Relaxed surfaces of N2Zn3 (C2/m)

Miller indices refer to the conventional cell with roughly a = 12.9 Å, b = 3.2 Å, c = 6.2 Å, beta = 103.8°. A slab's termination, or an adsorbate's site, needn't be the most stable one. Unless it was free, the lattice is the bulk crystal's, which may come from another functional.

A (11-1) slab (16 N and 24 Zn atoms), relaxed in r2SCAN with the first 16 atoms held:
40
Lattice="6.7002 0 0 2.2689 6.4683 0 0 0 25.1725" pbc="T T F"
N 6.112 0.395 10.584
N 6.388 3.917 10.686
Zn 4.458 4.628 10.882
Zn 6.901 5.954 11.433
N 2.703 0.198 11.63
N 2.979 3.719 11.731
Zn 0.762 0.706 11.927
Zn 3.253 1.983 12.488
Zn 6.635 3.503 12.684
Zn 2.426 4.78 13.245
N 6.909 1.766 13.441
N 7.185 5.288 13.543
Zn 5.255 6 13.739
Zn 5.429 0.857 14.29
N 3.5 1.569 14.487
N 3.776 5.091 14.588
Zn 5.323 0.728 7.324
N 7.499 5.344 7.592
Zn 7.394 3.271 7.715
N 5.562 2.491 7.831
Zn 5.749 5.286 8.219
Zn 3.824 3.285 8.289
N 2.137 2.469 8.755
N 4.048 5.269 8.932
Zn 2.151 5.749 9.035
Zn 2.237 0.738 9.634
Zn 5.888 2.175 9.859
Zn 1.608 3.453 10.416
Zn 1.58 2.033 14.757
Zn 4 3.311 15.313
Zn 7.65 4.748 15.538
Zn 3.305 6.206 16.137
N 5.84 0.217 16.241
N 7.751 3.016 16.418
Zn 6.064 2.201 16.883
Zn 4.139 0.2 16.954
N 4.326 2.995 17.342
Zn 2.494 2.215 17.458
N 2.389 0.142 17.58
Zn 4.565 4.757 17.849

A (100) slab (8 N and 12 Zn atoms), relaxed in r2SCAN:
20
Lattice="3.2679 0 0 0 6.0255 0 0 0 24.7177" pbc="T T F"
N 1.634 1.252 7.315
Zn 0 2.533 7.278
Zn 0 6.001 7.253
N 0 4.272 8.072
Zn 1.634 4.304 9.12
Zn 1.634 1.195 9.334
N 0 1.221 10.362
Zn 0 2.985 11.07
N 1.634 4.232 11.154
Zn 0 5.678 11.468
Zn 1.634 4.215 13.249
Zn 1.634 0.882 13.648
N 0 5.661 13.563
N 1.634 2.646 14.356
Zn 0 2.672 15.383
Zn 0 5.589 15.597
N 1.634 5.621 16.646
Zn 1.634 1.334 17.439
N 0 2.615 17.403
Zn 1.634 3.892 17.464

A (001) slab (12 N and 18 Zn atoms), relaxed in r2SCAN with the first 14 atoms held:
30
Lattice="3.2679 0 0 1.6339 6.4979 0 0 0 30.4769" pbc="T T F"
N 3.268 6.461 11.288
Zn 3.268 4.472 11.844
Zn 3.268 0.082 12.801
N 1.634 4.59 13.358
Zn 1.634 2.588 13.687
N 3.268 1.607 13.988
Zn 3.268 4.746 14.596
Zn 3.268 1.325 15.881
N 3.268 4.464 16.489
Zn 1.634 3.483 16.79
N 1.634 1.481 17.119
Zn 3.268 5.989 17.676
Zn 3.268 1.599 18.633
N 1.634 6.108 19.189
Zn 1.634 1.183 7.635
Zn 1.634 4.916 7.564
N 1.634 3.116 7.778
N 3.268 0.191 8.049
Zn 3.268 3.133 8.883
Zn 1.634 6.451 10.022
N 3.268 2.886 10.78
Zn 1.634 1.965 11.07
Zn 1.634 4.106 19.407
N 3.268 3.185 19.696
Zn 3.268 6.118 20.455
Zn 3.268 2.938 21.594
N 3.268 5.88 22.428
N 1.634 2.955 22.698
Zn 1.634 4.888 22.842
Zn 1.634 1.155 22.913

A (31-1) slab (20 N and 30 Zn atoms), relaxed in r2SCAN:
50
Lattice="6.8546 0 0 3.079 7.2108 0 0 0 26.2322" pbc="T T F"
Zn 2.064 2.364 7.293
Zn 5.417 2.239 7.684
Zn 6.457 6.916 7.713
N 3.682 1.664 7.834
Zn 2.714 5.871 7.847
N 7.208 2.501 7.906
N 4.5 6.423 7.92
N 7.839 5.764 8.462
Zn 0.595 0.797 8.953
Zn 5.109 5.108 9.083
Zn 7.608 3.943 9.358
Zn 3.126 1.738 9.882
Zn 8.045 6.82 10.183
N 5.735 4.043 10.434
N 2.282 3.349 10.53
N 6.568 0.605 10.63
N 3.244 0.137 11.061
Zn 3.762 4.343 11.242
Zn 5.849 2.271 11.305
Zn 1.227 0.129 11.75
Zn 6.273 5.421 11.893
Zn 1.454 3.157 12.303
Zn 3.599 1.179 12.736
N 4.22 5.53 12.785
N 5.13 2.244 13.118
N 7.644 4.785 13.115
N 1.699 1.499 13.447
Zn 9.175 5.849 13.496
Zn 4.465 3.872 13.93
Zn 6.501 1.608 14.339
Zn 4.693 6.9 14.482
Zn 6.926 4.758 14.928
Zn 2.158 2.686 14.99
N 9.53 6.892 15.172
N 6.206 6.424 15.602
N 3.638 3.68 15.702
N 7.039 2.986 15.798
Zn 4.729 0.209 16.049
Zn 2.794 5.291 16.35
Zn 5.166 3.086 16.874
Zn 7.665 1.92 17.15
Zn 5.324 6.232 17.279
N 4.935 1.265 17.771
N 1.419 0.605 18.313
N 5.566 4.528 18.327
Zn 3.206 1.158 18.386
N 9.092 5.364 18.398
Zn 6.318 0.113 18.519
Zn 7.358 4.79 18.548
Zn 3.855 4.665 18.939

A (110) slab (16 N and 24 Zn atoms), relaxed in r2SCAN with the first 14 atoms held:
40
Lattice="6.0255 0 0 -1.6367 6.4972 0 0 0 26.0545" pbc="T T F"
N 2.96 3.35 10.948
Zn -0.023 5.224 11.435
Zn 2.775 5.305 11.456
N 1.429 0.682 11.943
Zn 1.466 2.681 12.463
Zn 4.198 3.095 12.57
N -0.067 3.82 12.759
N 2.819 5.887 13.296
Zn 0.191 0.115 13.484
Zn 2.923 0.529 13.592
N 2.96 2.528 14.111
Zn -0.023 4.402 14.598
Zn 2.775 4.483 14.619
N -0.208 6.357 15.106
N 4.505 0.691 6.573
Zn 2.833 5.426 7.069
Zn 3.471 2.104 7.168
Zn 0.011 1.065 7.546
N 3.003 3.775 7.835
N 1.373 1.328 8.759
Zn 0.974 6.25 8.915
Zn 1.511 3.312 9.168
Zn 4.315 4.078 9.258
N 0.091 4.624 9.56
N 4.338 0.125 10.03
Zn 0.16 0.766 10.271
Zn 3.177 1.462 10.726
Zn 1.212 1.748 15.328
Zn 4.229 2.444 15.784
N 0.051 3.085 16.025
N 2.661 5.083 16.494
Zn 4.463 5.63 16.797
Zn 1.241 6.395 16.886
Zn 1.778 3.457 17.139
N 3.016 1.882 17.296
N -0.251 5.932 18.219
Zn 4.377 2.145 18.508
Zn 0.918 1.106 18.886
Zn -0.081 4.281 18.985
N -0.117 2.519 19.481
